Relaxed structures from a DFT study of In on W's site in free-standing monolayer 2H-WSe2

They can include metastable forms and reference structures, such as a clean host or a free molecule. Learned potentials proposed many of the starting structures, and made any amorphous part.

A slab (InSe72W35, charge +1), relaxed in HSE06:
108
Lattice="19.7233 0 0 -9.8616 17.0809 0 0 0 19" pbc="T T F"
Se 6.574 1.901 7.836
Se 9.861 1.902 7.834
Se 13.135 1.901 7.835
Se 16.432 1.906 7.848
Se 0.015 2.122 7.815
Se 4.934 4.743 7.836
Se 8.218 4.744 7.84
Se 11.502 4.746 7.838
Se 14.783 4.747 7.841
Se -1.66 4.818 7.825
Se 1.665 4.859 7.796
Se -3.296 7.607 7.834
Se -0.004 7.627 7.837
Se 3.297 7.616 7.837
Se 6.578 7.589 7.834
Se 9.862 7.587 7.837
Se 13.144 7.588 7.833
Se -4.922 10.423 7.834
Se -1.639 10.441 7.832
Se 1.641 10.445 7.832
Se 4.921 10.428 7.833
Se 8.214 10.423 7.833
Se 11.503 10.428 7.84
Se -6.52 13.235 7.824
Se 6.528 13.232 7.829
Se -3.259 13.264 7.837
Se 0.004 13.28 7.832
Se 3.268 13.274 7.835
Se 9.867 13.275 7.845
Se -8.017 16.033 7.814
Se 8.073 16.048 7.829
Se -4.822 16.093 7.795
Se -1.618 16.129 7.838
Se 1.63 16.128 7.834
Se 4.861 16.118 7.83
Se 3.239 1.871 7.888
In 0.012 0.005 9.5
W 9.868 0.006 9.501
W 13.116 0.002 9.503
W 8.219 2.842 9.5
W 11.499 2.849 9.501
W 14.775 2.845 9.502
W 4.936 2.85 9.5
W -1.71 2.963 9.502
W 1.641 3.052 9.5
W -3.297 5.722 9.501
W 0.012 5.736 9.501
W 3.297 5.719 9.5
W 6.571 5.696 9.5
W 9.861 5.693 9.5
W 13.144 5.699 9.501
W 4.94 8.543 9.5
W 8.217 8.533 9.5
W 11.508 8.532 9.5
W 14.785 8.536 9.501
W -1.651 8.556 9.501
W 1.646 8.56 9.501
W -6.555 11.366 9.501
W -3.278 11.373 9.501
W 0.001 11.388 9.501
W 3.279 11.382 9.501
W 6.56 11.357 9.501
W 9.852 11.372 9.501
W -8.153 14.118 9.5
W -4.889 14.224 9.501
W -1.626 14.226 9.501
W 1.635 14.229 9.501
W 4.899 14.215 9.502
W 8.154 14.156 9.501
W -6.4 16.977 9.499
W -3.262 17.076 9.5
W 6.475 17.06 9.503
Se 3.24 1.871 11.111
Se 6.574 1.902 11.164
Se 9.86 1.902 11.168
Se 13.134 1.901 11.17
Se 16.432 1.906 11.157
Se 0.016 2.123 11.187
Se 4.934 4.743 11.164
Se 8.218 4.744 11.161
Se 11.501 4.747 11.164
Se 14.783 4.748 11.162
Se -1.66 4.819 11.178
Se 1.666 4.859 11.205
Se -3.296 7.608 11.168
Se -0.003 7.627 11.164
Se 3.298 7.615 11.163
Se 6.578 7.588 11.167
Se 9.862 7.587 11.164
Se 13.144 7.589 11.169
Se -4.922 10.423 11.167
Se -1.639 10.441 11.169
Se 1.641 10.445 11.169
Se 4.921 10.428 11.168
Se 8.214 10.423 11.168
Se 11.504 10.428 11.161
Se -6.52 13.235 11.177
Se 6.529 13.231 11.174
Se -3.259 13.264 11.164
Se 0.004 13.28 11.17
Se 3.267 13.273 11.169
Se 9.868 13.275 11.157
Se -8.017 16.034 11.185
Se 8.076 16.048 11.173
Se -4.822 16.094 11.205
Se -1.619 16.129 11.163
Se 1.629 16.128 11.169
Se 4.862 16.118 11.175

A slab (InSe72W35, charge +1), relaxed in HSE06:
108
Lattice="19.7233 0 0 -9.8616 17.0809 0 0 0 19" pbc="T T F"
Se 6.571 1.898 7.836
Se 9.858 1.9 7.832
Se 13.134 1.901 7.837
Se -0.006 2.113 7.821
Se 4.93 4.741 7.836
Se 8.215 4.742 7.841
Se 11.499 4.744 7.837
Se -1.668 4.834 7.815
Se 1.657 4.849 7.799
Se 14.78 4.754 7.837
Se -3.297 7.613 7.832
Se -0.003 7.626 7.837
Se 3.295 7.612 7.838
Se 6.575 7.586 7.832
Se 9.859 7.584 7.837
Se 13.143 7.587 7.834
Se -4.917 10.418 7.832
Se -1.636 10.442 7.832
Se 1.642 10.444 7.831
Se 4.922 10.426 7.833
Se 8.214 10.422 7.836
Se 11.508 10.421 7.836
Se -6.509 13.219 7.814
Se 6.525 13.235 7.816
Se -3.258 13.264 7.838
Se 0.005 13.28 7.831
Se 3.271 13.275 7.839
Se -8.033 16.018 7.82
Se -4.833 16.091 7.799
Se -1.621 16.128 7.838
Se 1.629 16.129 7.834
Se 4.864 16.113 7.817
Se 8.079 16.051 7.814
Se 3.241 1.871 7.881
Se 16.427 1.904 7.856
Se 9.863 13.273 7.855
In 0.007 0.002 9.497
W 9.866 0.007 9.501
W 4.932 2.847 9.5
W 8.216 2.838 9.5
W 11.493 2.847 9.501
W 14.772 2.858 9.501
W -1.705 2.993 9.501
W 1.643 3.036 9.5
W -3.302 5.73 9.501
W 0.003 5.734 9.501
W 3.291 5.713 9.5
W 6.567 5.694 9.5
W 9.859 5.691 9.5
W 13.141 5.696 9.501
W 4.94 8.54 9.5
W 8.213 8.528 9.5
W 11.505 8.531 9.5
W 14.787 8.537 9.5
W -1.651 8.557 9.501
W 1.646 8.56 9.5
W -6.55 11.355 9.5
W -3.277 11.371 9.5
W 0.004 11.389 9.5
W 3.28 11.378 9.5
W 6.558 11.365 9.5
W 9.861 11.363 9.5
W -8.121 14.106 9.499
W 8.136 14.137 9.5
W -4.894 14.216 9.5
W -1.625 14.225 9.501
W 1.633 14.231 9.501
W 4.911 14.222 9.5
W -6.41 16.985 9.5
W -3.268 17.074 9.5
W 3.26 17.076 9.501
W 6.45 17.057 9.5
Se 3.242 1.871 11.119
Se 16.428 1.903 11.145
Se 9.863 13.274 11.144
Se 6.571 1.898 11.164
Se 9.858 1.9 11.169
Se 13.134 1.901 11.164
Se -0.005 2.112 11.179
Se 4.93 4.741 11.164
Se 8.215 4.742 11.16
Se 11.498 4.745 11.164
Se -1.668 4.834 11.187
Se 1.658 4.849 11.201
Se 14.78 4.755 11.165
Se -3.297 7.613 11.169
Se -0.003 7.626 11.164
Se 3.295 7.611 11.162
Se 6.575 7.586 11.168
Se 9.859 7.584 11.164
Se 13.143 7.587 11.167
Se -4.917 10.419 11.169
Se -1.636 10.442 11.169
Se 1.643 10.444 11.17
Se 4.922 10.426 11.167
Se 8.214 10.423 11.164
Se 11.508 10.422 11.164
Se -6.509 13.219 11.186
Se 6.526 13.235 11.183
Se -3.258 13.264 11.163
Se 0.005 13.28 11.17
Se 3.271 13.275 11.162
Se -8.034 16.019 11.177
Se -4.833 16.091 11.201
Se -1.622 16.128 11.163
Se 1.629 16.128 11.168
Se 4.865 16.113 11.184
Se 8.082 16.051 11.184

A slab (InSe72W35, net moment 3 μB), relaxed in HSE06:
108
Lattice="19.7233 0 0 -9.8616 17.0809 0 0 0 19" pbc="T T F"
Se 6.583 1.899 7.838
Se 9.862 1.901 7.835
Se 13.141 1.899 7.838
Se 0.001 2.085 7.816
Se 8.221 4.745 7.838
Se 11.504 4.746 7.839
Se -1.66 4.827 7.812
Se 1.661 4.826 7.812
Se 4.937 4.751 7.837
Se 14.788 4.751 7.838
Se -3.293 7.611 7.834
Se 0.001 7.62 7.838
Se 3.294 7.61 7.833
Se 6.578 7.59 7.835
Se 9.863 7.589 7.839
Se 13.147 7.59 7.835
Se -4.917 10.424 7.834
Se -1.638 10.442 7.832
Se 1.639 10.441 7.832
Se 4.918 10.423 7.834
Se 8.216 10.43 7.838
Se 11.509 10.43 7.838
Se -6.512 13.23 7.813
Se 6.512 13.229 7.813
Se -3.263 13.271 7.838
Se 0 13.279 7.832
Se 3.263 13.271 7.838
Se -8.056 16.038 7.818
Se 8.056 16.037 7.816
Se -4.851 16.105 7.812
Se -1.624 16.127 7.834
Se 1.624 16.127 7.834
Se 4.851 16.105 7.812
Se 3.282 1.894 7.865
Se 16.443 1.894 7.866
Se 9.862 13.292 7.866
In -0.001 0.001 9.499
W 9.862 0.003 9.5
W 8.224 2.847 9.5
W 11.501 2.847 9.5
W 4.945 2.854 9.5
W 14.78 2.854 9.5
W -1.677 2.992 9.5
W 1.679 2.992 9.5
W -3.295 5.725 9.5
W 0.001 5.729 9.499
W 3.296 5.725 9.499
W 6.578 5.697 9.5
W 9.862 5.693 9.5
W 13.147 5.698 9.5
W 4.934 8.538 9.5
W 8.216 8.536 9.5
W 11.509 8.536 9.5
W 14.79 8.539 9.5
W -1.647 8.556 9.5
W 1.648 8.556 9.5
W -6.551 11.365 9.5
W -3.275 11.376 9.5
W 0.001 11.387 9.5
W 3.276 11.376 9.5
W 6.552 11.364 9.5
W 9.862 11.371 9.5
W -8.109 14.132 9.501
W 8.11 14.131 9.5
W -4.9 14.217 9.5
W -1.628 14.23 9.5
W 1.628 14.229 9.5
W 4.901 14.216 9.5
W -6.432 17.038 9.5
W 6.432 17.037 9.5
W -3.256 17.072 9.5
W 3.256 17.072 9.5
Se 3.282 1.895 11.135
Se 16.443 1.894 11.134
Se 9.862 13.291 11.136
Se 6.583 1.899 11.162
Se 9.862 1.901 11.165
Se 13.141 1.899 11.162
Se 0.001 2.085 11.183
Se 8.221 4.745 11.161
Se 11.504 4.746 11.161
Se -1.66 4.827 11.187
Se 1.661 4.826 11.187
Se 4.937 4.751 11.162
Se 14.788 4.751 11.162
Se -3.292 7.611 11.166
Se 0.001 7.62 11.161
Se 3.294 7.61 11.166
Se 6.578 7.589 11.164
Se 9.862 7.589 11.161
Se 13.147 7.59 11.165
Se -4.917 10.424 11.166
Se -1.638 10.441 11.168
Se 1.639 10.441 11.168
Se 4.918 10.423 11.166
Se 8.216 10.43 11.162
Se 11.509 10.43 11.162
Se -6.511 13.23 11.188
Se 6.512 13.229 11.188
Se -3.262 13.271 11.162
Se 0 13.279 11.168
Se 3.263 13.271 11.162
Se -8.057 16.039 11.183
Se 8.057 16.038 11.184
Se -4.851 16.105 11.188
Se -1.624 16.127 11.166
Se 1.624 16.127 11.166
Se 4.852 16.105 11.188

A slab (InSe72W35, net moment 1 μB), relaxed in HSE06:
108
Lattice="19.7233 0 0 -9.8616 17.0809 0 0 0 19" pbc="T T F"
Se 6.583 1.899 7.838
Se 9.862 1.901 7.835
Se 13.14 1.899 7.838
Se 0.002 2.083 7.818
Se 8.221 4.745 7.838
Se 11.504 4.746 7.838
Se -1.659 4.824 7.814
Se 1.662 4.826 7.812
Se 4.937 4.751 7.837
Se 14.787 4.751 7.838
Se -3.292 7.61 7.833
Se 0.001 7.619 7.838
Se 3.294 7.61 7.833
Se 6.578 7.59 7.835
Se 9.862 7.589 7.839
Se 13.147 7.59 7.835
Se -4.917 10.423 7.834
Se -1.638 10.441 7.832
Se 1.639 10.441 7.832
Se 4.918 10.423 7.834
Se 8.216 10.43 7.838
Se 11.508 10.43 7.838
Se -6.511 13.229 7.814
Se 6.512 13.228 7.813
Se -3.262 13.27 7.838
Se 0.001 13.279 7.832
Se 3.263 13.271 7.838
Se -8.051 16.035 7.815
Se 8.058 16.037 7.818
Se -4.851 16.105 7.814
Se -1.623 16.127 7.834
Se 1.625 16.127 7.834
Se 4.853 16.106 7.814
Se 3.282 1.893 7.865
Se 16.44 1.895 7.863
Se 9.863 13.292 7.866
W 9.862 0.003 9.5
W 8.224 2.847 9.5
W 11.501 2.847 9.5
W 4.944 2.855 9.5
W 14.78 2.854 9.5
W -1.681 2.987 9.5
W 1.678 2.991 9.5
W -3.295 5.725 9.5
W 0.002 5.729 9.5
W 3.297 5.725 9.5
W 6.578 5.697 9.5
W 9.862 5.693 9.5
W 13.147 5.698 9.5
W 4.934 8.538 9.5
W 8.216 8.536 9.5
W 11.508 8.536 9.5
W 14.79 8.538 9.5
W -1.647 8.555 9.5
W 1.648 8.555 9.5
W -6.551 11.364 9.5
W -3.275 11.376 9.5
W 0.001 11.387 9.5
W 3.276 11.376 9.5
W 6.552 11.363 9.5
W 9.861 11.371 9.501
W -8.11 14.131 9.501
W 8.11 14.132 9.501
W -4.899 14.216 9.5
W -1.627 14.229 9.5
W 1.629 14.229 9.5
W 4.901 14.215 9.5
W -6.431 17.039 9.501
W 6.434 17.043 9.5
In -9.857 17.078 9.5
W -3.255 17.072 9.5
W 3.256 17.073 9.5
Se 3.282 1.894 11.135
Se 16.44 1.895 11.137
Se 9.863 13.292 11.136
Se 6.583 1.9 11.162
Se 9.862 1.901 11.165
Se 13.14 1.899 11.162
Se 0.002 2.083 11.182
Se 8.221 4.745 11.161
Se 11.504 4.746 11.161
Se -1.659 4.825 11.186
Se 1.662 4.827 11.187
Se 4.937 4.751 11.162
Se 14.787 4.751 11.162
Se -3.292 7.61 11.166
Se 0.001 7.619 11.162
Se 3.294 7.61 11.166
Se 6.578 7.589 11.164
Se 9.862 7.589 11.161
Se 13.147 7.59 11.165
Se -4.916 10.423 11.166
Se -1.638 10.441 11.168
Se 1.639 10.441 11.168
Se 4.917 10.423 11.166
Se 8.215 10.429 11.163
Se 11.508 10.43 11.162
Se -6.511 13.229 11.187
Se 6.512 13.228 11.188
Se -3.262 13.27 11.162
Se 0.001 13.279 11.168
Se 3.263 13.271 11.162
Se -8.051 16.036 11.186
Se 8.058 16.038 11.182
Se -4.85 16.105 11.187
Se -1.623 16.127 11.166
Se 1.625 16.127 11.166
Se 4.853 16.106 11.186

A slab (InSe72W35, net moment 1 μB), relaxed in HSE06:
108
Lattice="19.7233 0 0 -9.8616 17.0809 0 0 0 19" pbc="T T F"
Se 6.583 1.9 7.838
Se 9.862 1.901 7.835
Se 13.141 1.9 7.838
Se -0.001 2.084 7.817
Se 8.22 4.746 7.838
Se 11.503 4.746 7.838
Se -1.661 4.827 7.812
Se 1.66 4.825 7.814
Se 4.937 4.752 7.837
Se 14.787 4.752 7.837
Se -3.293 7.612 7.833
Se 0 7.62 7.837
Se 3.293 7.61 7.833
Se 6.577 7.59 7.835
Se 9.862 7.59 7.839
Se 13.146 7.591 7.835
Se -4.917 10.424 7.834
Se -1.639 10.442 7.832
Se 1.638 10.441 7.832
Se 4.917 10.423 7.834
Se 8.215 10.43 7.838
Se 11.508 10.431 7.838
Se -6.512 13.23 7.813
Se 6.511 13.229 7.814
Se -3.263 13.272 7.838
Se -0.001 13.279 7.832
Se 3.262 13.271 7.838
Se -8.059 16.039 7.819
Se 8.05 16.035 7.814
Se -4.854 16.107 7.814
Se -1.625 16.128 7.834
Se 1.623 16.128 7.834
Se 4.85 16.106 7.813
Se 3.283 1.896 7.863
Se 16.442 1.894 7.865
Se 9.861 13.292 7.866
W 9.861 0.004 9.5
W 8.223 2.847 9.5
W 11.5 2.847 9.5
W 4.944 2.855 9.5
W 14.78 2.855 9.5
W -1.677 2.992 9.5
W 1.682 2.987 9.5
W -3.296 5.726 9.5
W -0.001 5.729 9.499
W 3.296 5.725 9.5
W 6.577 5.698 9.5
W 9.862 5.694 9.5
W 13.146 5.698 9.5
W 4.934 8.538 9.5
W 8.216 8.536 9.5
W 11.508 8.536 9.5
W 14.79 8.54 9.5
W -1.648 8.556 9.499
W 1.648 8.556 9.5
W -6.551 11.364 9.5
W -3.276 11.377 9.5
W 0 11.387 9.5
W 3.276 11.376 9.5
W 6.551 11.364 9.5
W 9.862 11.372 9.501
W -8.11 14.133 9.501
W 8.11 14.131 9.501
W -4.901 14.216 9.5
W -1.629 14.23 9.5
W 1.627 14.23 9.5
W 4.899 14.216 9.5
W -6.435 17.044 9.501
W 6.431 17.039 9.5
W -3.256 17.073 9.5
W 3.255 17.073 9.5
In 9.855 17.078 9.499
Se 3.283 1.896 11.137
Se 16.442 1.894 11.134
Se 9.861 13.292 11.136
Se 6.583 1.9 11.162
Se 9.862 1.901 11.165
Se 13.141 1.9 11.162
Se -0.001 2.084 11.182
Se 8.22 4.746 11.161
Se 11.504 4.746 11.161
Se -1.661 4.828 11.187
Se 1.66 4.825 11.185
Se 4.937 4.752 11.162
Se 14.787 4.752 11.162
Se -3.293 7.612 11.166
Se 0 7.62 11.161
Se 3.293 7.61 11.166
Se 6.577 7.59 11.165
Se 9.862 7.589 11.161
Se 13.146 7.59 11.164
Se -4.917 10.424 11.166
Se -1.639 10.442 11.167
Se 1.638 10.441 11.167
Se 4.917 10.423 11.166
Se 8.215 10.43 11.162
Se 11.508 10.43 11.163
Se -6.512 13.23 11.188
Se 6.511 13.229 11.187
Se -3.263 13.271 11.162
Se -0.001 13.279 11.168
Se 3.262 13.271 11.162
Se -8.06 16.039 11.182
Se 8.051 16.036 11.186
Se -4.854 16.106 11.186
Se -1.625 16.128 11.166
Se 1.623 16.128 11.166
Se 4.85 16.106 11.187

A slab (InSe72W35, charge -1, net moment 2 μB), relaxed in r2SCAN+rVV10:
108
Lattice="19.7951 0 0 -9.8975 17.143 0 0 0 19" pbc="T T F"
Se 6.6 1.902 7.837
Se 9.897 1.903 7.834
Se 13.195 1.902 7.835
Se 0.002 2.093 7.82
Se 4.949 4.761 7.837
Se 8.247 4.757 7.839
Se 11.548 4.757 7.838
Se 14.847 4.762 7.835
Se -1.663 4.852 7.805
Se 1.665 4.852 7.805
Se -3.305 7.641 7.832
Se 3.306 7.64 7.833
Se 6.599 7.612 7.836
Se 9.898 7.61 7.836
Se 13.197 7.612 7.835
Se 0 7.653 7.835
Se -4.938 10.465 7.83
Se -1.645 10.481 7.831
Se 1.645 10.481 7.831
Se 4.938 10.464 7.83
Se 8.243 10.458 7.838
Se 11.553 10.459 7.838
Se -6.561 13.288 7.825
Se -3.281 13.317 7.837
Se 0 13.327 7.83
Se 3.281 13.316 7.835
Se 6.561 13.287 7.823
Se 9.898 13.301 7.834
Se -8.098 16.103 7.808
Se 8.101 16.103 7.807
Se -4.871 16.159 7.808
Se -1.633 16.182 7.834
Se 1.632 16.182 7.832
Se 4.872 16.159 7.806
Se 3.277 1.888 7.871
Se 16.519 1.888 7.867
W 9.898 -0.001 9.501
W 4.953 2.857 9.502
W 8.251 2.85 9.502
W 11.545 2.85 9.5
W 14.843 2.857 9.498
W -1.674 3.017 9.498
W 1.674 3.018 9.5
W -3.304 5.747 9.5
W 3.305 5.747 9.501
W 6.596 5.711 9.502
W 9.898 5.709 9.502
W 13.2 5.711 9.501
W 0.001 5.757 9.5
W -4.95 8.573 9.501
W -1.653 8.589 9.501
W 1.654 8.589 9.501
W 4.951 8.573 9.502
W 8.246 8.557 9.502
W 11.549 8.557 9.502
W -6.573 11.404 9.501
W -3.291 11.415 9.501
W 0 11.43 9.501
W 3.291 11.415 9.501
W 6.573 11.404 9.501
W 9.898 11.407 9.501
W 8.211 14.172 9.498
W 11.584 14.172 9.5
W -4.919 14.272 9.501
W -1.636 14.276 9.501
W 1.637 14.276 9.5
W 4.92 14.271 9.499
W -6.467 17.074 9.5
W -3.272 17.13 9.502
W 3.273 17.13 9.498
W 6.468 17.075 9.497
In 9.899 17.106 9.497
Se 3.275 1.888 11.13
Se 16.519 1.887 11.128
Se 6.599 1.902 11.166
Se 9.899 1.902 11.168
Se 13.197 1.902 11.164
Se 0 2.092 11.177
Se 4.948 4.761 11.166
Se 8.248 4.757 11.165
Se 11.549 4.756 11.164
Se 14.848 4.76 11.164
Se -1.664 4.85 11.194
Se 1.664 4.851 11.195
Se -3.305 7.639 11.169
Se 3.306 7.64 11.17
Se 6.598 7.612 11.168
Se 9.898 7.61 11.167
Se 13.197 7.612 11.167
Se 0 7.652 11.166
Se -4.938 10.464 11.173
Se -1.645 10.481 11.171
Se 1.646 10.481 11.171
Se 4.939 10.465 11.173
Se 8.242 10.46 11.164
Se 11.553 10.459 11.164
Se -6.562 13.289 11.176
Se -3.281 13.317 11.166
Se 0.001 13.327 11.172
Se 3.282 13.317 11.165
Se 6.562 13.289 11.175
Se 9.897 13.303 11.165
Se -8.101 16.104 11.19
Se 8.101 16.105 11.188
Se -4.873 16.16 11.194
Se -1.632 16.182 11.169
Se 1.634 16.182 11.167
Se 4.874 16.16 11.191

A slab (InSe72W35, charge -1), relaxed in r2SCAN+rVV10:
108
Lattice="19.7951 0 0 -9.8975 17.143 0 0 0 19" pbc="T T F"
Se 6.604 1.903 7.835
Se 9.898 1.903 7.834
Se 13.193 1.903 7.835
Se 0.001 2.094 7.812
Se -1.667 4.835 7.819
Se 1.668 4.834 7.819
Se 4.954 4.762 7.835
Se 8.25 4.759 7.837
Se 11.547 4.758 7.837
Se 14.843 4.761 7.835
Se -3.303 7.633 7.832
Se 0 7.645 7.833
Se 3.304 7.634 7.831
Se 6.6 7.614 7.834
Se 9.898 7.614 7.837
Se 13.196 7.614 7.834
Se -4.936 10.46 7.831
Se -1.644 10.476 7.831
Se 1.645 10.476 7.831
Se 4.936 10.46 7.831
Se 8.248 10.466 7.835
Se 11.548 10.466 7.835
Se -6.543 13.277 7.819
Se -3.274 13.315 7.833
Se 0 13.324 7.831
Se 3.275 13.315 7.833
Se 6.543 13.276 7.819
Se -8.082 16.091 7.812
Se 8.083 16.09 7.812
Se -4.875 16.165 7.819
Se -1.632 16.182 7.832
Se 1.632 16.182 7.832
Se 4.875 16.164 7.819
Se 3.291 1.895 7.856
Se 16.507 1.894 7.857
Se 9.898 13.338 7.855
W 4.955 2.857 9.501
W 8.252 2.853 9.501
W 11.545 2.853 9.501
W 14.841 2.856 9.501
W -1.68 2.977 9.5
W 1.683 2.976 9.5
W -3.309 5.742 9.501
W 3.31 5.743 9.501
W 6.6 5.713 9.501
W 9.898 5.71 9.501
W 13.196 5.713 9.501
W 0 5.753 9.501
W -1.651 8.583 9.501
W 1.652 8.583 9.501
W 4.949 8.568 9.501
W 8.246 8.565 9.501
W 11.55 8.564 9.501
W 14.846 8.568 9.501
W -6.576 11.4 9.501
W -3.287 11.416 9.501
W 0 11.425 9.501
W 3.288 11.416 9.501
W 6.576 11.4 9.5
W 9.898 11.417 9.5
W -8.161 14.192 9.5
W 8.161 14.191 9.5
W -4.913 14.261 9.501
W -1.636 14.277 9.501
W 1.636 14.277 9.501
W 4.913 14.261 9.501
W -6.476 17.106 9.5
W -3.267 17.132 9.501
W 0 17.14 9.501
W 3.268 17.132 9.501
W 6.477 17.104 9.501
In 9.898 17.139 9.499
Se 3.291 1.895 11.145
Se 16.508 1.894 11.144
Se 9.898 13.338 11.145
Se 6.603 1.903 11.166
Se 9.898 1.903 11.167
Se 13.193 1.903 11.166
Se 0.001 2.093 11.187
Se -1.667 4.834 11.182
Se 1.668 4.834 11.182
Se 4.954 4.761 11.166
Se 8.249 4.759 11.165
Se 11.547 4.759 11.165
Se 14.843 4.761 11.166
Se -3.304 7.633 11.17
Se 0 7.645 11.169
Se 3.304 7.633 11.17
Se 6.6 7.614 11.167
Se 9.898 7.614 11.165
Se 13.196 7.614 11.167
Se -4.936 10.46 11.17
Se -1.645 10.476 11.171
Se 1.645 10.476 11.171
Se 4.936 10.46 11.17
Se 8.248 10.466 11.166
Se 11.548 10.466 11.166
Se -6.543 13.277 11.182
Se -3.274 13.316 11.168
Se 0 13.325 11.171
Se 3.275 13.315 11.168
Se 6.543 13.276 11.181
Se -8.083 16.091 11.188
Se 8.083 16.09 11.188
Se -4.876 16.165 11.182
Se -1.632 16.182 11.17
Se 1.633 16.182 11.17
Se 4.875 16.164 11.182

A slab (InSe72W35, charge -1, net moment 2 μB), relaxed in HSE06:
108
Lattice="19.7233 0 0 -9.8616 17.0809 0 0 0 19" pbc="T T F"
Se 6.576 1.897 7.838
Se 9.862 1.898 7.836
Se 13.148 1.897 7.84
Se 0 2.091 7.828
Se 4.93 4.747 7.838
Se 8.218 4.741 7.839
Se 11.506 4.741 7.84
Se 14.794 4.746 7.839
Se -1.658 4.838 7.809
Se 1.658 4.838 7.808
Se -3.293 7.616 7.834
Se 0 7.628 7.837
Se 3.294 7.616 7.833
Se 6.574 7.586 7.836
Se 9.862 7.583 7.836
Se 13.15 7.586 7.836
Se -4.92 10.429 7.831
Se -1.639 10.446 7.832
Se 1.64 10.446 7.832
Se 4.92 10.429 7.831
Se 8.212 10.421 7.84
Se 11.512 10.421 7.84
Se -6.539 13.243 7.828
Se 6.539 13.243 7.829
Se -3.27 13.271 7.838
Se 0 13.281 7.831
Se 3.27 13.271 7.838
Se 9.862 13.25 7.838
Se -8.068 16.045 7.812
Se 8.065 16.044 7.812
Se -4.854 16.102 7.809
Se -1.626 16.126 7.835
Se 1.627 16.126 7.836
Se 4.854 16.103 7.812
Se 3.266 1.883 7.875
Se 16.457 1.883 7.877
W 9.862 0.001 9.499
W 8.221 2.842 9.499
W 11.503 2.842 9.5
W 4.937 2.851 9.499
W 14.786 2.85 9.501
W -1.669 3.013 9.502
W 1.669 3.013 9.5
W -3.293 5.731 9.5
W 0 5.741 9.5
W 3.293 5.731 9.499
W 6.572 5.693 9.498
W 9.862 5.689 9.498
W 13.152 5.693 9.499
W -4.933 8.545 9.499
W 4.933 8.545 9.498
W 8.217 8.526 9.498
W 11.507 8.526 9.499
W -1.647 8.562 9.499
W 1.647 8.562 9.499
W -6.548 11.364 9.499
W -3.28 11.377 9.499
W 0 11.392 9.499
W 3.28 11.377 9.499
W 6.548 11.363 9.499
W 9.862 11.364 9.499
W 8.186 14.119 9.501
W 11.538 14.119 9.5
W -4.902 14.223 9.499
W -1.631 14.227 9.499
W 1.631 14.227 9.5
W 4.901 14.222 9.501
W -6.441 17.014 9.499
W 6.441 17.013 9.502
In 9.86 17.039 9.502
W -3.26 17.07 9.499
W 3.26 17.07 9.501
Se 3.267 1.883 11.124
Se 16.457 1.883 11.126
Se 6.576 1.897 11.16
Se 9.861 1.898 11.163
Se 13.147 1.897 11.162
Se 0.001 2.094 11.175
Se 4.93 4.747 11.159
Se 8.218 4.742 11.158
Se 11.506 4.742 11.158
Se 14.793 4.748 11.161
Se -1.658 4.84 11.192
Se 1.659 4.84 11.191
Se -3.294 7.617 11.165
Se 0 7.629 11.162
Se 3.294 7.616 11.164
Se 6.574 7.586 11.161
Se 9.862 7.583 11.161
Se 13.149 7.587 11.161
Se -4.92 10.429 11.167
Se -1.639 10.446 11.166
Se 1.639 10.446 11.166
Se 4.92 10.428 11.167
Se 8.212 10.421 11.158
Se 11.512 10.421 11.158
Se -6.538 13.243 11.171
Se 6.539 13.241 11.171
Se 9.862 13.249 11.162
Se -3.27 13.271 11.16
Se 0 13.281 11.167
Se 3.269 13.27 11.161
Se -8.066 16.045 11.188
Se 8.066 16.043 11.191
Se -4.853 16.102 11.189
Se -1.627 16.125 11.163
Se 1.626 16.125 11.164
Se 4.853 16.102 11.191
